Relaxed structures from a DFT study of benzene adsorbed on amorphous Si3N4 with 4.3 NH2 and 4.3 NH per nm²

They can include metastable forms and reference structures, such as a clean host or a free molecule. Learned potentials proposed many of the starting structures, and made any amorphous part.

A slab (C6H34N46Si31), relaxed in r2SCAN+rVV10 with the first 39 atoms held:
117
Lattice="10.7284 0 0 0.5929 10.8538 0 0 0 30" pbc="T T F"
H 2.188 4.547 5
H 5.754 2.33 5.18
H 10.494 4.261 5.169
H 3.997 7.335 5.398
H 6.981 8.052 5.417
H 3.483 2.948 5.589
H 6.258 10.457 5.727
H 5.228 4.859 5.786
Si 1.007 4.577 5.898
H 1.956 8.568 6.009
H 10.335 1.802 6.179
N 3.734 6.919 6.282
Si 5.192 1.868 6.478
N 3.711 2.662 6.536
N 8.811 6.255 6.483
H 2.967 10.382 6.474
N 5.474 0.144 6.553
H 8.732 0.884 6.606
H 11.187 8.916 6.608
N 0.959 6.191 6.706
Si 7.428 7.49 6.714
N 8.138 0.096 6.828
Si 4.791 5.75 6.882
Si 2.231 7.385 6.867
N 10.335 8.554 7.019
N 1.193 3.546 7.276
Si 10.277 6.88 7.401
N 3.258 10.443 7.433
Si 10.619 2.415 7.501
N 6.178 6.616 7.522
Si 6.697 0.455 7.707
N 6.376 2.136 7.84
Si 2.889 3.427 7.774
Si 9.291 9.658 7.783
Si 8.696 4.95 7.914
N 7.897 8.588 7.904
N 9.094 3.269 7.985
N 3.942 4.813 8.137
N 2.371 7.853 8.543
Si 2.264 0.795 8.616
N 0.542 1.139 8.561
Si 3.486 9.26 8.63
Si 7.495 3.03 8.838
N 9.8 5.964 8.786
N 7.274 4.741 8.893
N 3.077 2.263 9
N 4.98 8.625 8.996
Si 6.638 8.918 9.04
Si 6.424 6.201 9.217
N 7.103 10.531 9.343
N 9.646 10.527 9.31
Si 3.918 5.096 9.822
N 3.429 10.56 9.808
Si 10.526 0.27 9.895
Si 1.966 7.066 10.1
N 7.029 7.593 10.106
N 5.011 6.282 10.247
N 2.293 5.343 10.272
Si 10.035 5.743 10.446
N 7.785 2.459 10.459
Si 8.428 10.339 10.506
Si 3.655 2.447 10.625
N 4.635 3.792 10.6
Si 4.708 7.944 10.615
N 0.967 9.684 10.605
N 10.524 4.109 10.81
N 0.385 7.05 10.762
N 3.036 7.997 11.133
N 4.742 1.268 11.242
N 10.481 1.357 11.268
Si 9.431 2.775 11.271
Si 4.381 10.704 11.264
Si 1.454 4.256 11.388
Si 10.642 8.576 11.416
N 8.97 8.863 11.356
Si 6.451 1.771 11.544
H 5.084 4.038 11.474
N 8.728 6.026 11.512
Si 7.925 7.515 11.546
N 2.226 2.698 11.59
N 5.257 9.276 11.592
Si 2.148 9.37 11.83
N 7.386 0.385 11.896
Si 1.267 1.397 12.228
H 8.579 5.325 12.23
N 2.946 10.833 12.317
H 5.804 9.122 12.435
H 7.853 10.667 12.718
N 6.2 2.827 12.864
N 9.004 3.216 12.899
N 0.865 8.814 12.871
N 1.538 4.956 12.963
N 7.073 7.693 13.037
H 1.055 5.832 13.103
H 6.865 3.516 13.175
H 6.386 7.001 13.313
H 8.533 2.483 13.418
H 5.332 2.807 13.372
H 9.846 3.448 13.416
H 3.163 6.969 13.546
H 0.97 8.149 13.623
H 1.352 4.32 13.728
N 0.777 1.81 13.838
H 7.653 7.902 13.839
H 4.197 4.835 14.082
H 10.698 1.286 14.153
C 3.914 6.937 14.325
H 1.517 1.665 14.514
C 4.522 5.72 14.618
H 3.832 9.04 14.758
C 4.295 8.089 15.003
C 5.519 5.655 15.586
H 5.999 4.709 15.813
C 5.284 8.022 15.98
C 5.898 6.808 16.269
H 5.581 8.919 16.512
H 6.671 6.759 17.027

A slab (C6H34N46Si31), relaxed in r2SCAN+rVV10 with the first 39 atoms held:
117
Lattice="10.7284 0 0 0.5929 10.8538 0 0 0 30" pbc="T T F"
H 2.188 4.547 5
H 5.754 2.33 5.18
H 10.494 4.261 5.169
H 3.997 7.335 5.398
H 6.981 8.052 5.417
H 3.483 2.948 5.589
H 6.258 10.457 5.727
H 5.228 4.859 5.786
Si 1.007 4.577 5.898
H 1.956 8.568 6.009
H 10.335 1.802 6.179
N 3.734 6.919 6.282
Si 5.192 1.868 6.478
N 3.711 2.662 6.536
N 8.811 6.255 6.483
H 2.967 10.382 6.474
N 5.474 0.144 6.553
H 8.732 0.884 6.606
H 11.187 8.916 6.608
N 0.959 6.191 6.706
Si 7.428 7.49 6.714
N 8.138 0.096 6.828
Si 4.791 5.75 6.882
Si 2.231 7.385 6.867
N 10.335 8.554 7.019
N 1.193 3.546 7.276
Si 10.277 6.88 7.401
N 3.258 10.443 7.433
Si 10.619 2.415 7.501
N 6.178 6.616 7.522
Si 6.697 0.455 7.707
N 6.376 2.136 7.84
Si 2.889 3.427 7.774
Si 9.291 9.658 7.783
Si 8.696 4.95 7.914
N 7.897 8.588 7.904
N 9.094 3.269 7.985
N 3.942 4.813 8.137
N 2.371 7.853 8.543
Si 2.263 0.795 8.616
N 0.542 1.139 8.561
Si 3.486 9.26 8.63
Si 7.496 3.029 8.838
N 9.8 5.964 8.786
N 7.274 4.741 8.893
N 3.076 2.263 9
N 4.98 8.625 8.997
Si 6.639 8.918 9.04
Si 6.424 6.201 9.217
N 7.103 10.531 9.343
N 9.646 10.527 9.311
Si 3.918 5.096 9.823
N 3.428 10.559 9.808
Si 10.526 0.27 9.895
Si 1.965 7.066 10.1
N 7.03 7.592 10.105
N 5.011 6.282 10.247
N 2.293 5.343 10.272
Si 10.035 5.743 10.446
N 7.786 2.458 10.458
Si 8.428 10.338 10.506
Si 3.654 2.448 10.624
N 4.635 3.792 10.599
Si 4.708 7.944 10.615
N 0.967 9.683 10.605
N 10.523 4.108 10.81
N 0.384 7.05 10.763
N 3.036 7.996 11.133
N 4.742 1.268 11.242
N 10.482 1.356 11.268
Si 9.432 2.774 11.27
Si 4.382 10.704 11.263
Si 1.454 4.256 11.388
Si 10.642 8.575 11.418
N 8.969 8.863 11.358
Si 6.452 1.77 11.542
H 5.087 4.03 11.475
N 8.728 6.025 11.513
Si 7.924 7.514 11.547
N 2.226 2.698 11.59
N 5.259 9.276 11.591
Si 2.148 9.37 11.829
N 7.387 0.385 11.897
Si 1.268 1.396 12.228
H 8.578 5.325 12.231
N 2.946 10.832 12.317
H 5.796 9.12 12.44
H 7.847 10.662 12.716
N 6.197 2.838 12.853
N 9.005 3.211 12.9
N 0.866 8.814 12.872
N 1.534 4.954 12.964
N 7.07 7.688 13.037
H 1.041 5.825 13.106
H 6.879 3.501 13.184
H 6.382 6.995 13.31
H 8.548 2.468 13.417
H 5.35 2.784 13.394
H 9.848 3.449 13.415
H 3.17 6.904 13.53
H 0.974 8.147 13.622
H 1.355 4.316 13.729
N 0.778 1.808 13.838
H 7.65 7.892 13.84
H 4.248 4.808 14.124
H 10.703 1.279 14.155
C 3.911 6.907 14.318
H 1.521 1.665 14.513
C 4.543 5.711 14.647
H 3.772 9.015 14.708
C 4.254 8.081 14.978
C 5.528 5.69 15.629
H 6.027 4.761 15.883
C 5.23 8.059 15.969
C 5.87 6.866 16.292
H 5.499 8.972 16.487
H 6.632 6.851 17.062

A slab (C6H34N46Si31), relaxed in r2SCAN+rVV10 with the first 39 atoms held:
117
Lattice="10.7284 0 0 0.5929 10.8538 0 0 0 30" pbc="T T F"
H 2.188 4.547 5
H 5.754 2.33 5.18
H 10.494 4.261 5.169
H 3.997 7.335 5.398
H 6.981 8.052 5.417
H 3.483 2.948 5.589
H 6.258 10.457 5.727
H 5.228 4.859 5.786
Si 1.007 4.577 5.898
H 1.956 8.568 6.009
H 10.335 1.802 6.179
N 3.734 6.919 6.282
Si 5.192 1.868 6.478
N 3.711 2.662 6.536
N 8.811 6.255 6.483
H 2.967 10.382 6.474
N 5.474 0.144 6.553
H 8.732 0.884 6.606
H 11.187 8.916 6.608
N 0.959 6.191 6.706
Si 7.428 7.49 6.714
N 8.138 0.096 6.828
Si 4.791 5.75 6.882
Si 2.231 7.385 6.867
N 10.335 8.554 7.019
N 1.193 3.546 7.276
Si 10.277 6.88 7.401
N 3.258 10.443 7.433
Si 10.619 2.415 7.501
N 6.178 6.616 7.522
Si 6.697 0.455 7.707
N 6.376 2.136 7.84
Si 2.889 3.427 7.774
Si 9.291 9.658 7.783
Si 8.696 4.95 7.914
N 7.897 8.588 7.904
N 9.094 3.269 7.985
N 3.942 4.813 8.137
N 2.371 7.853 8.543
Si 2.263 0.795 8.616
N 0.542 1.139 8.561
Si 3.486 9.26 8.63
Si 7.495 3.03 8.838
N 9.8 5.964 8.786
N 7.274 4.741 8.893
N 3.076 2.263 9
N 4.98 8.626 8.997
Si 6.639 8.918 9.04
Si 6.424 6.201 9.217
N 7.103 10.531 9.343
N 9.646 10.527 9.311
Si 3.918 5.096 9.823
N 3.428 10.56 9.808
Si 10.525 0.271 9.895
Si 1.965 7.067 10.1
N 7.03 7.593 10.105
N 5.011 6.282 10.247
N 2.293 5.343 10.273
Si 10.035 5.744 10.446
N 7.786 2.459 10.459
Si 8.428 10.339 10.506
Si 3.654 2.448 10.625
N 4.635 3.792 10.599
Si 4.708 7.944 10.615
N 0.966 9.684 10.604
N 10.524 4.109 10.81
N 0.384 7.05 10.762
N 3.036 7.997 11.132
N 4.742 1.269 11.242
N 10.481 1.357 11.268
Si 9.432 2.775 11.271
Si 4.382 10.704 11.263
Si 1.454 4.257 11.389
Si 10.642 8.576 11.417
N 8.968 8.864 11.358
Si 6.451 1.772 11.543
H 5.086 4.034 11.474
N 8.727 6.026 11.512
Si 7.924 7.515 11.547
N 2.226 2.698 11.59
N 5.259 9.276 11.591
Si 2.147 9.371 11.828
N 7.386 0.386 11.897
Si 1.268 1.397 12.227
H 8.58 5.326 12.232
N 2.946 10.833 12.316
H 5.796 9.12 12.439
H 7.849 10.665 12.717
N 6.198 2.836 12.858
N 9.005 3.213 12.9
N 0.866 8.815 12.871
N 1.536 4.955 12.965
N 7.072 7.69 13.038
H 1.048 5.828 13.106
H 6.874 3.509 13.181
H 6.386 6.996 13.315
H 8.542 2.474 13.417
H 5.341 2.799 13.383
H 9.848 3.447 13.416
H 3.145 6.957 13.524
H 0.972 8.15 13.623
H 1.352 4.317 13.729
N 0.778 1.81 13.838
H 7.649 7.905 13.839
H 4.206 4.858 14.141
H 10.702 1.281 14.154
C 3.886 6.962 14.314
H 1.52 1.667 14.513
C 4.509 5.765 14.654
H 3.763 9.077 14.68
C 4.239 8.142 14.96
C 5.494 5.747 15.637
H 5.985 4.817 15.9
C 5.216 8.122 15.95
C 5.845 6.927 16.286
H 5.492 9.039 16.458
H 6.609 6.914 17.055

A slab (C6H34N46Si31), relaxed in r2SCAN+rVV10 with the first 39 atoms held:
117
Lattice="10.7284 0 0 0.5929 10.8538 0 0 0 30" pbc="T T F"
H 2.188 4.547 5
H 5.754 2.33 5.18
H 10.494 4.261 5.169
H 3.997 7.335 5.398
H 6.981 8.052 5.417
H 3.483 2.948 5.589
H 6.258 10.457 5.727
H 5.228 4.859 5.786
Si 1.007 4.577 5.898
H 1.956 8.568 6.009
H 10.335 1.802 6.179
N 3.734 6.919 6.282
Si 5.192 1.868 6.478
N 3.711 2.662 6.536
N 8.811 6.255 6.483
H 2.967 10.382 6.474
N 5.474 0.144 6.553
H 8.732 0.884 6.606
H 11.187 8.916 6.608
N 0.959 6.191 6.706
Si 7.428 7.49 6.714
N 8.138 0.096 6.828
Si 4.791 5.75 6.882
Si 2.231 7.385 6.867
N 10.335 8.554 7.019
N 1.193 3.546 7.276
Si 10.277 6.88 7.401
N 3.258 10.443 7.433
Si 10.619 2.415 7.501
N 6.178 6.616 7.522
Si 6.697 0.455 7.707
N 6.376 2.136 7.84
Si 2.889 3.427 7.774
Si 9.291 9.658 7.783
Si 8.696 4.95 7.914
N 7.897 8.588 7.904
N 9.094 3.269 7.985
N 3.942 4.813 8.137
N 2.371 7.853 8.543
Si 2.258 0.795 8.614
N 0.537 1.136 8.561
Si 3.486 9.26 8.629
Si 7.497 3.03 8.837
N 9.805 5.959 8.787
N 7.272 4.739 8.887
N 3.074 2.262 8.998
N 4.98 8.628 9.006
Si 6.641 8.913 9.043
Si 6.428 6.2 9.216
N 7.1 10.53 9.344
N 9.642 10.518 9.318
Si 3.916 5.103 9.82
N 3.42 10.559 9.806
Si 10.521 0.268 9.898
Si 1.958 7.071 10.104
N 7.048 7.584 10.093
N 5.015 6.284 10.248
N 2.291 5.349 10.268
Si 10.033 5.742 10.45
N 7.787 2.463 10.458
Si 8.419 10.338 10.513
Si 3.65 2.45 10.621
N 4.631 3.795 10.597
Si 4.702 7.943 10.62
N 0.959 9.682 10.615
N 10.532 4.115 10.837
N 11.103 7.057 10.765
N 3.033 7.992 11.145
N 4.737 1.271 11.238
N 10.479 1.357 11.269
Si 9.432 2.777 11.277
Si 4.378 10.705 11.254
Si 1.469 4.265 11.399
Si 10.628 8.579 11.43
N 8.949 8.866 11.386
Si 6.447 1.776 11.54
H 5.074 4.05 11.47
N 8.707 6.008 11.498
N 2.224 2.696 11.585
Si 7.914 7.503 11.554
N 5.27 9.281 11.58
Si 2.143 9.366 11.836
N 7.385 0.396 11.898
Si 1.267 1.398 12.223
H 8.626 5.343 12.259
N 2.945 10.83 12.316
H 5.67 9.106 12.494
H 7.825 10.676 12.716
N 6.204 2.82 12.877
N 8.999 3.203 12.909
N 0.86 8.815 12.881
N 1.621 4.981 12.959
N 7.041 7.598 13.035
H 6.873 3.525 13.147
H 1.298 5.932 13.066
H 5.299 2.906 13.309
H 8.527 2.458 13.41
H 9.845 3.411 13.431
H 6.537 6.795 13.382
H 0.963 8.141 13.625
H 1.352 4.409 13.748
N 0.781 1.822 13.833
H 7.429 8.124 13.805
H 4.502 0.641 14.137
H 10.729 1.27 14.169
H 1.535 1.724 14.502
H 3.723 9.558 14.764
C 5.522 10.717 14.762
H 6.844 0.816 14.909
C 4.746 9.619 15.117
C 6.843 10.807 15.189
C 5.291 8.611 15.905
C 7.391 9.794 15.971
H 4.688 7.754 16.181
C 6.613 8.697 16.331
H 8.421 9.86 16.302
H 7.038 7.91 16.942
